Relaxed structures from a DFT study of AsH3 adsorbed on Si(100)-(2×1), with one F on each dimer atom

They can include metastable forms and reference structures, such as a clean host or a free molecule. Learned potentials proposed many of the starting structures, and made any amorphous part.

A slab (AsF8H19Si56), relaxed in r2SCAN+rVV10 with the first 32 atoms held:
84
Lattice="10.8715 0 0 0 10.8715 0 0 0 27" pbc="T T F"
H 0.805 0.805 5.004
H 6.24 0.804 5
H 1.912 1.912 5.004
H 7.35 1.914 5
H 3.523 3.523 5.004
H 8.957 3.522 5
H 4.63 4.63 5.004
H 10.068 4.632 5
H 0.804 6.24 5
H 6.241 6.241 5.004
H 7.348 7.348 5.004
H 1.914 7.35 5
H 3.522 8.957 5
H 8.959 8.959 5.004
H 4.632 10.068 5
H 10.066 10.066 5.004
Si 0 0 5.927
Si 5.436 0 5.927
Si 2.718 2.718 5.927
Si 8.154 2.718 5.927
Si 0 5.436 5.927
Si 5.436 5.436 5.927
Si 2.718 8.154 5.927
Si 8.154 8.154 5.927
Si 4.077 1.359 7.286
Si 9.513 1.359 7.286
Si 1.359 4.077 7.286
Si 6.795 4.077 7.286
Si 4.077 6.795 7.286
Si 9.513 6.795 7.286
Si 1.359 9.513 7.286
Si 6.795 9.513 7.286
Si 8.137 0.018 8.642
Si 5.454 2.702 8.642
Si 10.854 2.733 8.643
Si 8.169 5.418 8.642
Si 2.7 5.46 8.643
Si 0.024 8.135 8.643
Si 5.412 8.173 8.644
Si 2.737 10.848 8.644
Si 1.357 1.35 9.933
Si 4.079 4.085 9.931
Si 6.786 6.793 9.933
Si 9.521 9.515 9.931
Si 6.79 1.355 10.061
Si 9.513 4.078 10.06
Si 1.373 6.808 10.072
Si 4.069 9.504 10.075
Si 2.719 2.717 11.243
Si 8.154 8.155 11.243
Si 5.422 5.448 11.277
Si 0.012 10.858 11.277
Si 8.15 2.714 11.442
Si 0.008 5.443 11.438
Si 2.721 8.156 11.498
Si 5.43 10.866 11.453
Si 9.558 1.306 12.713
Si 4.018 1.413 12.715
Si 1.416 4.03 12.7
Si 6.742 4.123 12.713
Si 9.466 6.852 12.7
Si 6.85 9.454 12.714
Si 4.132 6.746 12.786
Si 1.31 9.567 12.785
Si 2.195 0.556 13.931
Si 0.479 2.247 13.903
Si 4.941 3.208 13.919
Si 3.219 4.903 13.934
Si 7.682 5.915 13.903
Si 5.993 7.631 13.93
Si 10.338 8.655 13.934
Si 8.643 10.377 13.919
F 0.095 2.641 15.408
F 5.33 2.813 15.423
F 8.077 5.53 15.408
F 8.248 10.765 15.422
F 2.561 0.313 15.475
F 2.801 5.186 15.456
F 5.753 7.999 15.475
F 10.623 8.238 15.455
As 2.914 8.34 16.355
H 3.864 9.301 17.023
H 3.322 7.177 17.229
H 1.749 8.727 17.235

A slab (AsF8H19Si56), relaxed in r2SCAN+rVV10 with the first 32 atoms held:
84
Lattice="10.8715 0 0 0 10.8715 0 0 0 27" pbc="T T F"
H 0.805 0.805 5.004
H 6.24 0.804 5
H 1.912 1.912 5.004
H 7.35 1.914 5
H 3.523 3.523 5.004
H 8.957 3.522 5
H 4.63 4.63 5.004
H 10.068 4.632 5
H 0.804 6.24 5
H 6.241 6.241 5.004
H 7.348 7.348 5.004
H 1.914 7.35 5
H 3.522 8.957 5
H 8.959 8.959 5.004
H 4.632 10.068 5
H 10.066 10.066 5.004
Si 0 0 5.927
Si 5.436 0 5.927
Si 2.718 2.718 5.927
Si 8.154 2.718 5.927
Si 0 5.436 5.927
Si 5.436 5.436 5.927
Si 2.718 8.154 5.927
Si 8.154 8.154 5.927
Si 4.077 1.359 7.286
Si 9.513 1.359 7.286
Si 1.359 4.077 7.286
Si 6.795 4.077 7.286
Si 4.077 6.795 7.286
Si 9.513 6.795 7.286
Si 1.359 9.513 7.286
Si 6.795 9.513 7.286
Si 8.136 0.02 8.643
Si 5.458 2.698 8.642
Si 10.852 2.735 8.643
Si 8.174 5.414 8.642
Si 2.698 5.459 8.642
Si 0.02 8.136 8.643
Si 5.413 8.174 8.642
Si 2.736 10.852 8.644
Si 1.356 1.355 9.934
Si 4.08 4.08 9.925
Si 6.791 6.793 9.924
Si 9.516 9.516 9.933
Si 6.798 1.359 10.07
Si 9.512 4.072 10.069
Si 1.36 6.8 10.069
Si 4.074 9.513 10.071
Si 2.721 2.722 11.246
Si 8.148 8.153 11.244
Si 5.436 5.436 11.257
Si 0.003 10.869 11.275
Si 5.437 0 11.457
Si 8.158 2.712 11.468
Si 0 5.437 11.453
Si 2.713 8.159 11.47
Si 9.571 1.298 12.748
Si 4.022 1.421 12.715
Si 1.419 4.024 12.714
Si 6.74 4.131 12.727
Si 4.133 6.74 12.727
Si 9.45 6.851 12.708
Si 6.853 9.454 12.719
Si 1.302 9.57 12.757
Si 2.227 0.517 13.94
Si 0.508 2.233 13.936
Si 4.932 3.221 13.926
Si 3.22 4.933 13.926
Si 7.654 5.94 13.924
Si 5.941 7.651 13.926
Si 10.361 8.634 13.943
Si 8.648 10.359 13.946
F 2.693 0.149 15.43
F 0.118 2.696 15.419
F 5.317 2.827 15.431
F 2.827 5.319 15.431
F 8.049 5.557 15.428
F 5.556 8.043 15.431
F 10.745 8.125 15.411
F 8.178 10.761 15.425
H 0.008 10.866 16.035
H 1.081 9.689 17.517
As 0.14 0.005 17.555
H 9.805 9.969 17.695
